Relaxed structures: P42/mnm SnO2(100) on Pbcm PbO(100)

5 cells of SnO2(100) on 3 of PbO(100), with [010] along [001]; the film is strained by +3.0% and −0.6% in the plane and −1.3% along its normal. The learned potential PET-MAD placed the film on the substrate, for up to three pairs of terminations. DFT then relaxed up to 6 Å on each side of the interface, with the rest of the substrate held and the rest of the film rigid, and the same atoms of each slab alone.

The interface (128 O, 48 Pb and 40 Sn atoms), relaxed in r2SCAN+rVV10:
216
Lattice="4.724 0 0 0 16.5067 0 0 0 56" pbc="T T F"
Pb 3.555 2.788 7.069
Pb 1.193 5.42 7.067
Pb 3.555 8.29 7.069
Pb 1.193 10.922 7.067
Pb 3.555 13.792 7.069
Pb 1.193 16.424 7.067
O 1.194 3.232 7.632
O 3.555 4.978 7.631
O 1.194 8.734 7.632
O 3.555 10.48 7.631
O 1.194 14.236 7.632
O 3.555 15.983 7.631
O 1.192 0.485 9.222
O 3.557 2.225 9.225
O 1.192 5.987 9.222
O 3.557 7.727 9.225
O 1.192 11.49 9.222
O 3.557 13.229 9.225
Pb 3.558 0.038 9.786
Pb 1.196 2.67 9.79
Pb 3.558 5.541 9.786
Pb 1.196 8.172 9.79
Pb 3.558 11.043 9.786
Pb 1.196 13.675 9.79
Pb 3.543 2.809 12.998
Pb 1.181 5.444 12.998
Pb 3.543 8.311 12.998
Pb 1.181 10.947 12.998
Pb 3.543 13.814 12.998
Pb 1.181 16.449 12.998
O 1.181 3.254 13.568
O 3.543 4.999 13.568
O 1.181 8.756 13.568
O 3.543 10.502 13.568
O 1.181 14.258 13.568
O 3.543 16.004 13.568
O 1.181 0.503 15.16
O 3.543 2.248 15.16
O 1.181 6.005 15.16
O 3.543 7.75 15.16
O 1.181 11.507 15.16
O 3.543 13.253 15.16
Pb 3.543 0.058 15.73
Pb 1.181 2.693 15.73
Pb 3.543 5.56 15.73
Pb 1.181 8.195 15.73
Pb 3.543 11.062 15.73
Pb 1.181 13.698 15.73
Pb 3.543 2.809 18.913
Pb 1.181 5.444 18.913
Pb 3.543 8.311 18.913
Pb 1.181 10.947 18.913
Pb 3.543 13.814 18.913
Pb 1.181 16.449 18.913
O 1.181 3.254 19.483
O 3.543 4.999 19.483
O 1.181 8.756 19.483
O 3.543 10.502 19.483
O 1.181 14.258 19.483
O 3.543 16.004 19.483
O 1.181 0.503 21.075
O 3.543 2.248 21.075
O 1.181 6.005 21.075
O 3.543 7.75 21.075
O 1.181 11.507 21.075
O 3.543 13.253 21.075
Pb 3.543 0.058 21.645
Pb 1.181 2.693 21.645
Pb 3.543 5.56 21.645
Pb 1.181 8.195 21.645
Pb 3.543 11.062 21.645
Pb 1.181 13.698 21.645
Pb 1.149 5.463 24.794
Pb 3.517 2.839 24.851
Pb 3.529 8.409 24.854
Pb 1.161 11.025 24.949
Pb 1.149 16.473 25.029
Pb 3.526 13.869 25.055
O 3.511 5.031 25.343
O 1.145 3.292 25.409
O 1.165 8.831 25.446
O 3.531 10.571 25.495
O 3.514 16.049 25.619
O 1.153 14.299 25.659
O 1.131 6.022 26.932
O 3.526 2.384 27.014
O 3.539 7.787 26.972
O 1.131 0.624 27.144
O 1.148 11.513 27.118
O 3.532 13.263 27.185
Pb 3.515 5.589 27.532
Pb 1.141 2.839 27.604
Pb 1.164 8.187 27.578
Pb 3.534 11.048 27.706
Pb 3.507 0.235 27.753
Pb 1.168 13.662 27.782
O 4.459 2.155 30.324
O 4.493 5.492 30.314
O 4.47 12.066 30.311
O 4.448 15.396 30.343
O 4.429 8.78 30.359
Sn 0.335 3.824 31.349
Sn 0.339 13.732 31.346
Sn 0.334 0.523 31.384
Sn 0.338 7.134 31.381
Sn 0.327 10.425 31.373
O 1.416 2.177 32.218
O 1.412 5.476 32.23
O 1.42 8.783 32.224
O 1.412 12.075 32.217
O 1.42 15.386 32.223
O 3.694 3.826 32.832
O 3.698 13.727 32.834
O 3.698 0.529 32.859
O 3.695 7.127 32.853
O 3.696 10.433 32.855
Sn 2.757 2.178 33.746
Sn 2.76 5.476 33.746
Sn 2.757 12.083 33.743
Sn 2.761 15.38 33.744
Sn 2.758 8.78 33.75
O 1.843 0.526 34.644
O 1.848 3.826 34.646
O 1.843 7.129 34.645
O 1.843 10.432 34.645
O 1.845 13.731 34.642
O 4.217 2.179 35.166
O 4.217 5.476 35.165
O 4.216 8.779 35.168
O 4.215 12.082 35.167
O 4.216 15.38 35.167
Sn 0.395 0.525 36.081
Sn 0.395 3.826 36.081
Sn 0.395 7.128 36.081
Sn 0.395 10.429 36.081
Sn 0.395 13.73 36.081
O 1.286 2.181 37.008
O 1.286 5.482 37.008
O 1.286 8.784 37.008
O 1.286 12.085 37.008
O 1.286 15.386 37.008
O 3.649 0.531 37.5
O 3.649 3.832 37.5
O 3.649 7.133 37.5
O 3.649 10.435 37.5
O 3.649 13.736 37.5
Sn 2.756 2.176 38.426
Sn 2.756 5.477 38.426
Sn 2.756 8.778 38.426
Sn 2.756 12.08 38.426
Sn 2.756 15.381 38.426
O 1.862 0.52 39.352
O 1.862 3.822 39.352
O 1.862 7.123 39.352
O 1.862 10.425 39.352
O 1.862 13.726 39.352
O 4.225 2.171 39.847
O 4.225 5.472 39.847
O 4.225 8.773 39.847
O 4.225 12.075 39.847
O 4.225 15.376 39.847
Sn 0.395 0.525 40.772
Sn 0.395 3.826 40.772
Sn 0.395 7.128 40.772
Sn 0.395 10.429 40.772
Sn 0.395 13.73 40.772
O 1.286 2.181 41.699
O 1.286 5.482 41.699
O 1.286 8.784 41.699
O 1.286 12.085 41.699
O 1.286 15.386 41.699
O 3.649 0.531 42.19
O 3.649 3.832 42.19
O 3.649 7.133 42.19
O 3.649 10.435 42.19
O 3.649 13.736 42.19
Sn 2.756 2.176 43.116
Sn 2.756 5.477 43.116
Sn 2.756 8.778 43.116
Sn 2.756 12.08 43.116
Sn 2.756 15.381 43.116
O 1.853 0.525 44.024
O 1.853 3.827 44.024
O 1.853 7.128 44.024
O 1.853 10.43 44.024
O 1.853 13.731 44.024
O 4.21 2.178 44.55
O 4.21 5.479 44.55
O 4.21 8.78 44.55
O 4.21 12.082 44.55
O 4.21 15.383 44.55
Sn 0.399 0.526 45.456
Sn 0.399 3.828 45.456
Sn 0.399 7.129 45.456
Sn 0.399 10.43 45.456
Sn 0.399 13.732 45.456
O 1.337 2.178 46.342
O 1.337 5.479 46.342
O 1.337 8.78 46.342
O 1.337 12.082 46.342
O 1.337 15.383 46.342
O 3.777 0.527 46.968
O 3.777 3.829 46.968
O 3.777 7.13 46.968
O 3.777 10.431 46.968
O 3.777 13.733 46.968
Sn 2.691 2.177 47.839
Sn 2.691 5.479 47.839
Sn 2.691 8.78 47.839
Sn 2.691 12.081 47.839
Sn 2.691 15.383 47.839
O 2.107 0.526 48.85
O 2.107 3.827 48.85
O 2.107 7.129 48.85
O 2.107 10.43 48.85
O 2.107 13.731 48.85

The strained slab of P42/mnm SnO2(100) alone (80 O and 40 Sn atoms), relaxed in r2SCAN+rVV10:
120
Lattice="4.724 0 0 0 16.5067 0 0 0 32" pbc="T T F"
O 4.443 2.179 6.759
O 4.443 5.48 6.759
O 4.444 8.782 6.759
O 4.444 12.083 6.759
O 4.444 15.384 6.759
Sn 0.314 0.528 7.767
Sn 0.314 3.83 7.767
Sn 0.314 7.131 7.767
Sn 0.314 10.432 7.767
Sn 0.314 13.734 7.767
O 1.406 2.179 8.634
O 1.406 5.481 8.634
O 1.406 8.782 8.634
O 1.406 12.083 8.634
O 1.406 15.385 8.634
O 3.69 0.528 9.26
O 3.689 3.83 9.26
O 3.69 7.131 9.261
O 3.69 10.433 9.26
O 3.69 13.734 9.26
Sn 2.748 2.179 10.148
Sn 2.748 5.481 10.148
Sn 2.748 8.782 10.148
Sn 2.748 12.083 10.148
Sn 2.748 15.384 10.148
O 1.835 0.529 11.052
O 1.835 3.83 11.051
O 1.836 7.132 11.052
O 1.836 10.433 11.052
O 1.836 13.734 11.052
O 4.204 2.179 11.573
O 4.204 5.481 11.573
O 4.203 8.782 11.573
O 4.203 12.083 11.574
O 4.203 15.384 11.574
Sn 0.383 0.528 12.483
Sn 0.383 3.829 12.483
Sn 0.383 7.13 12.483
Sn 0.383 10.432 12.483
Sn 0.383 13.733 12.483
O 1.274 2.184 13.41
O 1.274 5.485 13.41
O 1.274 8.786 13.41
O 1.274 12.088 13.41
O 1.274 15.389 13.41
O 3.637 0.533 13.902
O 3.637 3.835 13.902
O 3.637 7.136 13.902
O 3.637 10.438 13.902
O 3.637 13.739 13.902
Sn 2.745 2.179 14.828
Sn 2.745 5.48 14.828
Sn 2.745 8.781 14.828
Sn 2.745 12.083 14.828
Sn 2.745 15.384 14.828
O 1.85 0.523 15.753
O 1.85 3.825 15.753
O 1.85 7.126 15.753
O 1.85 10.427 15.753
O 1.85 13.729 15.753
O 4.213 2.174 16.248
O 4.213 5.475 16.248
O 4.213 8.776 16.248
O 4.213 12.078 16.248
O 4.213 15.379 16.248
Sn 0.383 0.528 17.173
Sn 0.383 3.829 17.173
Sn 0.383 7.13 17.173
Sn 0.383 10.432 17.173
Sn 0.383 13.733 17.173
O 1.274 2.184 18.1
O 1.274 5.485 18.1
O 1.274 8.786 18.1
O 1.274 12.088 18.1
O 1.274 15.389 18.1
O 3.637 0.533 18.592
O 3.637 3.835 18.592
O 3.637 7.136 18.592
O 3.637 10.438 18.592
O 3.637 13.739 18.592
Sn 2.745 2.179 19.518
Sn 2.745 5.48 19.518
Sn 2.745 8.781 19.518
Sn 2.745 12.083 19.518
Sn 2.745 15.384 19.518
O 1.841 0.528 20.426
O 1.841 3.83 20.426
O 1.841 7.131 20.426
O 1.841 10.432 20.426
O 1.841 13.734 20.426
O 4.198 2.18 20.951
O 4.198 5.482 20.951
O 4.198 8.783 20.951
O 4.198 12.084 20.951
O 4.198 15.386 20.951
Sn 0.388 0.529 21.857
Sn 0.388 3.83 21.857
Sn 0.388 7.132 21.857
Sn 0.388 10.433 21.857
Sn 0.388 13.734 21.857
O 1.325 2.18 22.744
O 1.325 5.482 22.744
O 1.325 8.783 22.744
O 1.325 12.085 22.744
O 1.325 15.386 22.744
O 3.765 0.53 23.369
O 3.765 3.831 23.369
O 3.765 7.133 23.369
O 3.765 10.434 23.369
O 3.765 13.735 23.369
Sn 2.679 2.18 24.241
Sn 2.679 5.481 24.241
Sn 2.679 8.783 24.241
Sn 2.679 12.084 24.241
Sn 2.679 15.385 24.241
O 2.095 0.529 25.252
O 2.095 3.83 25.252
O 2.095 7.131 25.252
O 2.095 10.433 25.252
O 2.095 13.734 25.252
